Relaxed point defects in BiSc3S6 (P21/m)

Each is one defect in a periodic cell, named by the atoms that it adds and removes. Nearby atoms may have rearranged, and its site needn't be the most stable one. Unless it was free, the lattice is the bulk crystal's, which may come from another functional.

Sr in place of one Bi atom (Bi5S36Sc18Sr, charge +1), relaxed in r2SCAN:
60
Lattice="-10.748 0 -0.0023 3.6584 0 -10.2491 0 -11.4401 0" pbc="T T T"
Sc -3.544 -8.673 -10.184
Sc -3.535 -4.833 -10.217
Sc -3.589 -1.018 -10.237
S 2.21 -4.769 -9.892
S 2.119 -0.989 -9.923
S 1.844 -8.698 -9.633
S -2.304 -10.596 -9.098
S -2.327 -6.743 -9.096
S -2.361 -2.919 -9.097
Bi -7.441 -2.76 -8.313
S 0.719 -9.727 -8.205
Sr -7.107 -10.481 -8.102
Bi -7.354 -6.513 -8.119
S -4.858 -8.599 -7.888
S -4.946 -4.836 -7.932
S -4.9 -1.003 -7.897
S 0.573 -6.479 -7.682
S 0.544 -2.786 -7.684
Sc -3.509 -10.515 -6.807
Sc -3.526 -6.706 -6.8
Sc -3.565 -2.905 -6.811
S -7.727 -8.495 -5.957
Sc 0.44 -8.366 -5.987
S -7.738 -4.741 -5.965
Sc 0.394 -4.701 -5.968
S -7.782 -0.965 -5.975
Sc 0.419 -1.104 -5.834
S -2.114 -8.603 -5.728
S -2.159 -4.792 -5.7
S -2.135 -0.995 -5.742
S -4.923 -10.509 -4.588
S -4.895 -6.698 -4.554
S -4.921 -2.91 -4.564
S 0.658 -10.421 -4.421
Sc -7.502 -10.51 -4.264
Sc -7.452 -6.613 -4.227
S 0.678 -6.616 -4.213
S 0.665 -2.873 -4.19
Sc -7.468 -2.841 -4.182
Sc -3.492 -8.608 -3.487
Sc -3.531 -1.002 -3.504
Sc -3.499 -4.808 -3.437
S -7.728 -0.927 -2.551
S -7.644 -8.577 -2.538
S -7.699 -4.758 -2.498
S -2.159 -10.544 -2.416
S -2.145 -2.902 -2.362
S -2.139 -6.735 -2.274
Bi 0.507 -8.643 -2.128
Bi 0.212 -4.839 -1.852
Bi 0.172 -0.987 -1.839
S -4.8 -8.589 -1.269
S -4.808 -1.065 -1.277
S -4.741 -4.787 -1.185
S -9.317 -10.486 -0.36
Sc -3.632 -10.551 -0.269
S -9.408 -6.774 -0.29
S -9.363 -2.856 -0.292
Sc -3.523 -2.864 -0.06
Sc -3.59 -6.7 -0.031

Sr in place of one Bi atom (Bi15S96Sc48Sr, charge -1), relaxed in r2SCAN:
160
Lattice="-7.0897 7.6267 -10.2515 -7.0897 -7.6267 -10.2515 -14.4064 7.6267 10.2468" pbc="T T T"
Sr -14.338 0.955 -18.367
Sc -17.421 2.839 -16.261
S -14.842 2.882 -16.191
S -12.028 -2.868 -14.783
S -12.033 0.954 -14.805
S -17.186 0.955 -14.488
Sc -14.605 0.954 -14.458
Sc -10.624 -0.953 -13.702
Sc -10.622 2.86 -13.702
S -14.767 -0.96 -12.761
S -14.767 2.868 -12.761
S -9.247 -2.84 -12.625
S -9.251 0.953 -12.596
S -9.247 4.748 -12.626
S -19.995 4.768 -12.584
Bi -17.525 2.863 -12.21
S -11.836 -0.953 -11.418
S -11.837 2.861 -11.419
S -22.586 6.675 -11.422
S -11.833 6.69 -11.417
S -16.42 0.954 -10.549
S -16.42 4.769 -10.547
Sc -10.603 -2.882 -10.308
Sc -10.624 0.955 -10.296
Sc -21.377 4.767 -10.292
Sc -10.603 4.79 -10.309
Sc -14.304 -0.958 -10.191
Sc -14.306 2.862 -10.19
Sc -25.064 6.677 -10.215
Sc -14.314 6.674 -10.197
S -8.59 -4.703 -9.957
S -8.589 6.61 -9.957
S -8.518 -0.943 -9.936
S -19.27 2.862 -9.935
S -8.52 2.851 -9.938
S -19.271 6.673 -9.935
S -13.099 -2.867 -9.069
S -13.097 0.953 -9.066
S -23.848 4.766 -9.082
S -13.099 4.773 -9.071
Bi -7.458 -2.901 -8.304
Bi -18.165 0.955 -8.271
Bi -7.4 0.956 -8.276
Bi -18.163 4.769 -8.273
Bi -7.464 4.806 -8.302
Bi -18.157 8.581 -8.278
S -15.695 -0.953 -7.902
S -15.696 2.86 -7.901
S -26.413 6.663 -7.897
S -15.697 6.674 -7.899
S -10.186 -2.855 -7.703
S -10.166 0.954 -7.708
S -20.923 4.764 -7.712
S -10.188 4.764 -7.703
S -20.923 8.581 -7.712
S -10.25 8.581 -7.669
Sc -14.33 -2.862 -6.793
Sc -14.332 0.954 -6.79
Sc -25.073 4.761 -6.797
Sc -14.331 4.77 -6.794
Sc -25.038 8.582 -6.796
Sc -14.325 8.581 -6.79
Sc -10.335 -0.95 -5.99
S -7.752 -0.948 -5.978
Sc -21.083 2.859 -5.991
S -18.499 2.859 -5.985
Sc -10.334 2.858 -5.99
S -7.752 2.856 -5.977
Sc -21.081 6.671 -5.995
S -18.497 6.678 -5.986
Sc -10.333 6.699 -6.009
Sc -21.08 10.491 -5.996
S -18.497 10.482 -5.986
S -7.753 6.654 -5.941
S -12.918 -0.952 -5.71
S -12.918 2.86 -5.711
S -23.657 6.671 -5.709
S -12.921 6.67 -5.703
S -23.657 10.492 -5.709
S -12.921 10.491 -5.703
S -15.678 -2.86 -4.529
S -4.937 -2.852 -4.532
S -15.68 0.954 -4.53
S -4.926 0.954 -4.524
S -15.678 4.768 -4.53
S -15.681 8.58 -4.527
S -20.846 0.954 -4.254
S -20.843 4.771 -4.259
S -20.847 8.581 -4.256
S -10.104 -2.852 -4.246
Sc -7.518 -2.851 -4.234
Sc -18.266 0.953 -4.23
S -10.1 0.954 -4.245
Sc -7.512 0.953 -4.244
Sc -18.261 4.769 -4.242
S -10.105 4.761 -4.246
Sc -7.52 4.76 -4.236
Sc -18.263 8.58 -4.239
Sc -14.267 -0.952 -3.448
Sc -3.518 -0.957 -3.445
Sc -14.265 2.86 -3.449
Sc -3.517 2.864 -3.444
Sc -14.265 6.674 -3.447
Sc -14.265 10.487 -3.447
S -18.426 -0.968 -2.54
S -7.679 -0.945 -2.517
S -18.426 2.876 -2.54
S -7.678 2.854 -2.517
S -18.428 6.675 -2.526
S -18.429 10.486 -2.525
S -12.903 0.954 -2.336
S -2.142 0.953 -2.32
S -12.905 4.767 -2.333
S -12.901 8.581 -2.333
Bi -10.437 -0.957 -1.966
Bi -10.436 2.863 -1.966
Bi -21.194 6.672 -1.96
Bi -10.435 6.67 -1.961
Bi -21.194 10.488 -1.96
Bi -21.223 2.844 -1.922
S -4.742 2.842 -1.164
S -15.496 2.861 -1.171
S -15.498 6.676 -1.17
S -15.498 10.486 -1.171
S -20.068 0.954 -0.34
S -9.335 0.954 -0.299
S -20.085 4.764 -0.3
S -9.331 4.766 -0.296
S -20.077 8.581 -0.301
S -20.086 12.397 -0.298
Sc -14.282 0.955 -0.042
Sc -3.499 0.952 0.008
Sc -17.974 2.855 0.035
Sc -14.287 4.77 -0.041
Sc -14.285 8.582 -0.042
Sc -7.225 2.858 0.055
Sc -17.973 6.678 0.054
Sc -17.974 10.482 0.056
S -12.182 2.862 0.316
S -12.18 6.673 0.316
S -16.753 0.953 1.165
S -6.025 0.953 1.175
S -16.758 4.768 1.168
S -16.751 8.58 1.175
Bi -11.073 4.767 1.978
S -19.346 6.679 2.348
S -19.323 2.873 2.354
S -8.607 2.86 2.353
S -19.345 10.482 2.35
S -13.833 4.771 2.539
S -13.831 8.58 2.539
Sc -17.985 4.774 3.453
Sc -17.984 8.58 3.454
Sc -13.994 6.676 4.262
S -11.409 6.674 4.267
S -16.57 6.676 4.543
S -16.57 10.484 4.544
S -13.754 4.763 5.993
Sc -11.171 4.765 6.009
Bi -14.13 6.689 8.329

Sr in place of one Bi atom (Bi5S36Sc18Sr, charge +1), relaxed in HSE06:
60
Lattice="-10.748 0 -0.0023 3.6584 0 -10.2491 0 -11.4401 0" pbc="T T T"
Sc -3.54 -8.678 -10.177
Sc -3.536 -4.839 -10.21
Sc -3.589 -1.029 -10.234
S 2.23 -4.77 -9.883
S 2.131 -0.999 -9.925
S 1.838 -8.679 -9.614
S -2.305 -10.602 -9.108
S -2.328 -6.744 -9.097
S -2.356 -2.924 -9.1
Bi -7.452 -2.762 -8.312
S 0.723 -9.719 -8.205
Sr -7.1 -10.471 -8.101
Bi -7.366 -6.496 -8.107
S -4.852 -8.599 -7.898
S -4.946 -4.841 -7.943
S -4.901 -0.996 -7.911
S 0.588 -6.484 -7.696
S 0.561 -2.792 -7.696
Sc -3.5 -10.511 -6.813
Sc -3.529 -6.707 -6.799
Sc -3.575 -2.903 -6.818
S -7.727 -8.492 -5.958
Sc 0.448 -8.356 -5.978
S -7.742 -4.741 -5.969
Sc 0.399 -4.703 -5.97
S -7.783 -0.965 -5.975
Sc 0.426 -1.129 -5.814
S -2.112 -8.6 -5.724
S -2.165 -4.786 -5.704
S -2.138 -0.998 -5.739
S -4.922 -10.5 -4.595
S -4.917 -2.91 -4.556
S -4.897 -6.706 -4.548
S 0.656 -10.424 -4.43
Sc -7.511 -10.506 -4.264
Sc -7.461 -6.61 -4.233
S 0.683 -6.609 -4.208
S 0.669 -2.898 -4.18
Sc -7.477 -2.842 -4.185
Sc -3.487 -8.606 -3.478
Sc -3.532 -0.996 -3.498
Sc -3.5 -4.817 -3.433
S -7.646 -8.569 -2.534
S -7.715 -4.759 -2.493
S -7.738 -0.931 -2.55
S -2.154 -10.545 -2.409
S -2.144 -2.905 -2.358
S -2.135 -6.73 -2.263
Bi 0.524 -8.636 -2.132
Bi 0.222 -4.849 -1.842
Bi 0.183 -0.991 -1.842
S -4.805 -8.58 -1.266
S -4.808 -1.067 -1.269
S -4.752 -4.783 -1.187
S -9.32 -10.488 -0.38
Sc -3.631 -10.543 -0.279
S -9.426 -6.776 -0.29
S -9.387 -2.855 -0.293
Sc -3.521 -2.871 -0.075
Sc -3.596 -6.689 -0.048

Sr in place of one Bi atom (Bi5S36Sc18Sr, charge -1), loosely relaxed in HSE06:
60
Lattice="-10.748 0 -0.0023 3.6584 0 -10.2491 0 -11.4401 0" pbc="T T T"
Sc -3.561 -8.583 -10.219
Sc -3.538 -4.779 -10.182
Sc -3.56 -0.97 -10.213
S 2.17 -8.51 -9.969
S 2.245 -4.772 -9.958
S 2.168 -1.031 -9.971
S -2.362 -10.495 -9.113
S -2.327 -6.687 -9.094
S -2.33 -2.862 -9.095
Bi -7.472 -6.698 -8.325
Bi -7.488 -2.843 -8.328
Sr -7.24 -10.487 -8.125
S -4.902 -8.574 -7.915
S -4.92 -4.773 -7.922
S -4.903 -0.964 -7.913
S 0.508 -10.486 -7.682
S 0.579 -6.672 -7.719
S 0.575 -2.862 -7.72
Sc -3.53 -10.488 -6.808
Sc -3.568 -6.67 -6.817
Sc -3.571 -2.868 -6.819
S -7.746 -8.562 -5.95
Sc 0.429 -8.604 -6.01
S -7.745 -4.771 -5.982
Sc 0.429 -4.769 -5.994
Sc 0.429 -0.923 -6.009
S -7.745 -0.976 -5.946
S -2.164 -8.572 -5.702
S -2.16 -4.769 -5.73
S -2.165 -0.967 -5.704
S -4.922 -10.49 -4.555
S -4.93 -6.677 -4.553
S -4.928 -2.856 -4.552
S 0.653 -6.66 -4.26
Sc -7.521 -2.867 -4.252
S 0.655 -2.874 -4.262
Sc -7.522 -10.486 -4.205
S 0.655 -10.486 -4.248
Sc -7.523 -6.676 -4.243
Sc -3.525 -8.574 -3.457
Sc -3.524 -4.766 -3.466
Sc -3.517 -0.962 -3.458
S -7.69 -8.564 -2.531
S -7.673 -4.767 -2.51
S -7.69 -0.974 -2.528
S -2.163 -6.663 -2.386
S -2.158 -2.878 -2.391
S -2.147 -10.484 -2.32
Bi 0.367 -4.762 -1.983
Bi 0.254 -8.583 -1.902
Bi 0.288 -0.943 -1.912
S -4.743 -8.597 -1.177
S -4.729 -4.767 -1.181
S -4.74 -0.932 -1.179
S -9.332 -10.484 -0.358
S -9.336 -6.679 -0.306
S -9.338 -2.858 -0.307
Sc -3.498 -6.696 -0.082
Sc -3.497 -2.833 -0.088
Sc -3.504 -10.482 -0.01

Sr in place of one Bi atom (Bi5S36Sc18Sr, atomic moments summing to 0.6 μB), relaxed in HSE06:
60
Lattice="-10.748 0 -0.0023 3.6584 0 -10.2491 0 -11.4401 0" pbc="T T T"
Sc -3.52 -8.582 -10.206
Sc -3.528 -4.779 -10.197
Sc -3.515 -0.976 -10.203
S 2.197 -8.523 -9.963
S 2.2 -1.015 -9.963
S 2.257 -4.768 -9.949
S -2.317 -6.687 -9.093
S -2.318 -2.867 -9.094
S -2.309 -10.495 -8.934
Bi -7.466 -6.693 -8.296
Bi -7.469 -2.841 -8.3
Sr -7.178 -10.489 -8.148
S -4.881 -8.588 -7.915
S -4.919 -4.771 -7.933
S -4.88 -0.952 -7.913
S 0.213 -10.484 -7.788
S 0.583 -6.667 -7.727
S 0.584 -2.863 -7.727
Sc -3.574 -6.662 -6.817
Sc -3.575 -2.877 -6.816
Sc -3.574 -10.49 -6.702
S -7.797 -8.596 -5.992
Sc 0.381 -8.553 -5.985
S -7.748 -4.77 -5.995
Sc 0.422 -4.765 -6.001
Sc 0.385 -0.974 -5.985
S -7.791 -0.943 -5.988
S -2.178 -8.565 -5.682
S -2.162 -4.77 -5.727
S -2.175 -0.975 -5.683
S -4.935 -6.679 -4.556
S -4.934 -2.857 -4.555
S -4.942 -10.489 -4.505
S 0.648 -10.487 -4.288
Sc -7.518 -6.676 -4.263
S 0.649 -6.666 -4.261
Sc -7.518 -2.863 -4.269
S 0.647 -2.864 -4.263
Sc -7.542 -10.489 -4.214
Sc -3.521 -4.768 -3.461
Sc -3.524 -8.558 -3.445
Sc -3.52 -0.979 -3.446
S -7.665 -8.554 -2.535
S -7.677 -4.766 -2.533
S -7.665 -0.984 -2.532
S -2.099 -10.487 -2.397
S -2.153 -6.665 -2.376
S -2.151 -2.877 -2.38
Bi 0.367 -4.764 -1.966
Bi 0.326 -8.583 -1.913
Bi 0.339 -0.947 -1.916
S -4.73 -8.633 -1.155
S -4.727 -4.767 -1.176
S -4.726 -0.902 -1.153
S -9.257 -10.485 -0.352
S -9.321 -6.683 -0.299
S -9.322 -2.852 -0.3
Sc -3.342 -10.484 -0.153
Sc -3.49 -6.7 -0.088
Sc -3.489 -2.833 -0.088
